Relaxed structures: I41/amd TbAsO4(110) on R-3 Ba2BiSbO6(10-11)

2 cells of TbAsO4(110) on 2 of Ba2BiSbO6(10-11), with [1-1-1] along [1-10-1]; the film is strained by +4.0% and −4.0% in the plane and −0.5% along its normal. The learned potential PET-MAD placed the film on the substrate, for up to three pairs of terminations. DFT then relaxed up to 6 Å on each side of the interface, with the rest of the substrate held and the rest of the film rigid, and the same atoms of each slab alone.

The interface (16 As, 16 Ba, 8 Bi, 112 O, 8 Sb and 16 Tb atoms), relaxed in r2SCAN+rVV10:
176
Lattice="6.0145 0 0 -0.1034 10.4764 0 0 0 53.76" pbc="T T F"
Bi 5.882 6.919 6.988
O 5.775 4.995 7.696
O 2.934 10.005 7.83
Ba 5.665 0.249 8.028
Ba 2.812 4.643 8.002
O 1.584 7.278 8.107
O 1.232 2.548 8.244
O 4.378 2.531 8.268
O 4.516 7.664 8.349
Sb 5.821 3.444 9.196
Sb 2.796 8.643 9.15
O 1.172 9.493 9.973
Ba 2.785 1.593 10.247
O 1.174 4.496 10.213
O 4.435 4.507 10.166
O 4.045 9.698 10.353
Ba 5.876 6.922 10.549
O 5.83 2.007 10.606
O 2.823 7.251 10.557
Bi 2.868 5.166 11.677
Bi 5.781 10.425 11.669
O 2.9 3.141 12.774
O 5.856 8.379 12.774
Ba 5.876 3.431 12.92
Ba 2.817 8.67 12.92
O 1.647 0.628 13.025
O 4.602 5.867 13.025
O 4.451 0.819 13.243
O 1.392 6.057 13.243
Sb 2.904 1.696 14.153
Sb 5.859 6.934 14.153
O 1.357 2.573 15.063
O 4.312 7.811 15.063
O 4.161 2.763 15.281
O 1.102 8.001 15.281
Ba 2.887 5.198 15.386
Ba 5.843 10.437 15.386
O 2.907 0.25 15.532
O 5.863 5.488 15.532
Bi 5.911 3.452 16.626
Bi 2.852 8.69 16.626
O 5.959 1.415 17.719
O 2.9 6.653 17.719
Ba 2.92 1.705 17.866
Ba 5.876 6.944 17.866
O 1.647 4.141 17.971
O 4.602 9.379 17.971
O 4.451 4.331 18.188
O 1.392 9.569 18.188
Sb 2.904 5.208 19.099
Sb 5.859 10.446 19.099
O 4.415 0.847 20.009
O 1.357 6.085 20.009
O 1.205 1.037 20.227
O 4.161 6.275 20.227
Ba 5.946 3.472 20.331
Ba 2.887 8.71 20.331
O 2.907 3.763 20.478
O 5.863 9.001 20.478
Bi 5.908 6.988 21.546
Bi 2.962 1.698 21.59
O 3.005 10.203 22.576
Ba 2.884 5.267 22.738
O 0.053 4.927 22.836
O 1.651 7.717 22.77
Ba 5.896 10.465 22.913
O 4.357 7.744 22.963
O 4.657 2.449 23.068
O 1.388 2.499 23.378
Sb 2.928 8.711 23.976
Sb 5.909 3.514 24.201
O 1.421 9.576 24.785
O 4.239 4.555 24.895
O 4.318 9.578 25.006
Ba -0.04 7.384 25.138
Ba 3.062 1.411 25.156
O 2.833 7.089 25.262
O 1.149 4.525 25.512
O 5.654 2.385 25.843
Bi 3.005 5.336 26.378
O 5.311 5.532 27.396
O 2.553 0.119 27.455
O 2.579 2.858 27.462
Tb 0.289 3.486 27.579
O 5.685 8.212 27.627
As 2.472 1.477 28.449
As 5.522 6.786 28.525
Tb 3.968 9.374 28.573
O 0.931 1.718 29.084
O 4.023 7.137 29.248
O 0.799 6.373 29.444
O 3.787 1.125 29.45
O 5.255 3.594 29.762
O 2.629 4.549 29.971
O 2.251 8.906 29.953
O 5.569 9.787 30.085
As 4.008 4.119 30.792
Tb 5.544 1.546 30.939
Tb 2.474 6.676 30.913
As 0.956 9.362 30.924
O 4.386 5.506 31.698
O 1.366 0.307 31.762
O 3.826 2.792 31.836
O 0.745 8.012 31.882
O 0.788 2.757 32.422
O 3.736 7.99 32.428
O 4.338 0.278 32.466
O 1.297 5.521 32.493
Tb 2.552 1.503 33.358
As 1.022 4.122 33.372
Tb 5.507 6.741 33.358
As 3.978 9.36 33.372
O 2.372 3.69 34.286
O 5.691 4.56 34.289
O 5.328 8.928 34.286
O 2.632 9.798 34.289
O 0.895 1.07 34.929
O 4.214 1.94 34.923
O 3.85 6.308 34.929
O 1.155 7.178 34.923
As 5.559 1.502 35.843
As 2.5 6.74 35.843
Tb 4.03 4.122 35.858
Tb 0.971 9.361 35.858
O 5.309 0.135 36.788
O 5.805 2.87 36.789
O 2.25 5.373 36.788
O 2.746 8.108 36.789
O 2.302 0.134 37.4
O 2.797 2.869 37.394
O 5.258 5.372 37.4
O 5.753 8.107 37.394
As 2.552 1.503 38.343
Tb 1.022 4.122 38.329
As 5.507 6.741 38.343
Tb 3.978 9.36 38.329
O 3.902 1.071 39.257
O 1.206 1.94 39.26
O 0.843 6.309 39.257
O 4.161 7.179 39.26
O 5.38 3.689 39.9
O 2.685 4.559 39.894
O 2.321 8.927 39.9
O 5.64 9.797 39.894
Tb 5.559 1.503 40.828
As 4.029 4.121 40.814
Tb 2.5 6.741 40.828
As 0.97 9.36 40.814
O 1.312 0.262 41.749
O 3.786 2.74 41.745
O 4.268 5.5 41.749
O 0.727 7.979 41.745
O 4.319 0.27 42.344
O 1.26 5.508 42.344
O 0.777 2.732 42.352
O 3.733 7.97 42.352
Tb 2.553 1.504 43.308
As 1.022 4.122 43.253
Tb 5.508 6.742 43.308
As 3.978 9.361 43.253
O 2.374 3.694 44.156
O 5.692 4.557 44.164
O 5.33 8.932 44.156
O 2.633 9.795 44.164
O 0.929 1.164 44.923
O 4.181 1.844 44.914
O 3.884 6.403 44.923
O 1.122 7.083 44.914
Tb 4.029 4.121 45.6
Tb 0.97 9.36 45.6
As 5.559 1.503 45.897
As 2.5 6.741 45.897
O 5.536 0.054 46.741
O 5.576 2.948 46.746
O 2.477 5.292 46.741
O 2.517 8.186 46.746

The strained slab of I41/amd TbAsO4(110) alone (16 As, 64 O and 16 Tb atoms), relaxed in r2SCAN+rVV10:
96
Lattice="6.0145 0 0 -0.1034 10.4764 0 0 0 33.6" pbc="T T F"
O 2.501 0.051 7.139
O 2.572 2.933 7.135
O 5.457 5.29 7.139
O 5.527 8.171 7.135
As 2.539 1.493 7.991
As 5.494 6.732 7.991
Tb 1.01 4.113 8.259
Tb 3.965 9.351 8.259
O 3.923 1.157 8.963
O 1.16 1.833 8.969
O 0.864 6.395 8.963
O 4.115 7.071 8.969
O 5.366 3.68 9.723
O 2.671 4.548 9.718
O 2.307 8.918 9.723
O 5.626 9.786 9.718
Tb 5.546 1.494 10.583
As 4.017 4.113 10.628
Tb 2.487 6.732 10.583
As 0.958 9.351 10.628
O 1.308 0.259 11.537
O 3.766 2.727 11.532
O 4.263 5.497 11.537
O 0.707 7.965 11.532
O 4.315 0.252 12.146
O 1.256 5.49 12.146
O 0.759 2.733 12.151
O 3.715 7.971 12.151
Tb 2.539 1.493 13.065
As 1.01 4.113 13.078
Tb 5.494 6.732 13.065
As 3.965 9.351 13.078
O 2.36 3.681 13.992
O 5.678 4.55 13.996
O 5.315 8.919 13.992
O 2.619 9.789 13.996
O 0.882 1.06 14.636
O 4.202 1.931 14.63
O 3.837 6.299 14.636
O 1.143 7.169 14.63
As 5.546 1.493 15.549
As 2.487 6.731 15.549
Tb 4.017 4.113 15.564
Tb 0.958 9.351 15.564
O 5.296 0.126 16.495
O 5.792 2.861 16.495
O 2.237 5.364 16.495
O 2.733 8.099 16.495
O 2.289 0.125 17.106
O 2.784 2.86 17.101
O 5.245 5.363 17.106
O 5.74 8.098 17.101
As 2.539 1.494 18.049
Tb 1.009 4.113 18.036
As 5.495 6.732 18.049
Tb 3.965 9.351 18.036
O 3.889 1.062 18.963
O 1.193 1.931 18.967
O 0.83 6.3 18.963
O 4.148 7.169 18.967
O 5.367 3.68 19.607
O 2.672 4.55 19.601
O 2.308 8.918 19.607
O 5.628 9.788 19.601
Tb 5.546 1.494 20.535
As 4.016 4.112 20.52
Tb 2.487 6.732 20.535
As 0.957 9.35 20.52
O 1.299 0.253 21.456
O 3.773 2.731 21.451
O 4.255 5.491 21.456
O 0.715 7.969 21.451
O 4.306 0.261 22.05
O 0.765 2.723 22.058
O 1.247 5.499 22.05
O 3.72 7.961 22.058
Tb 2.54 1.495 23.015
As 1.01 4.113 22.959
Tb 5.495 6.733 23.015
As 3.965 9.351 22.959
O 2.361 3.685 23.862
O 5.679 4.548 23.87
O 5.317 8.923 23.862
O 2.62 9.786 23.87
O 0.916 1.155 24.629
O 4.168 1.835 24.621
O 3.872 6.393 24.629
O 1.11 7.073 24.621
Tb 4.017 4.112 25.306
Tb 0.958 9.35 25.306
As 5.546 1.493 25.603
As 2.487 6.731 25.603
O 5.524 0.044 26.448
O 2.465 5.282 26.448
O 5.564 2.938 26.452
O 2.505 8.177 26.452
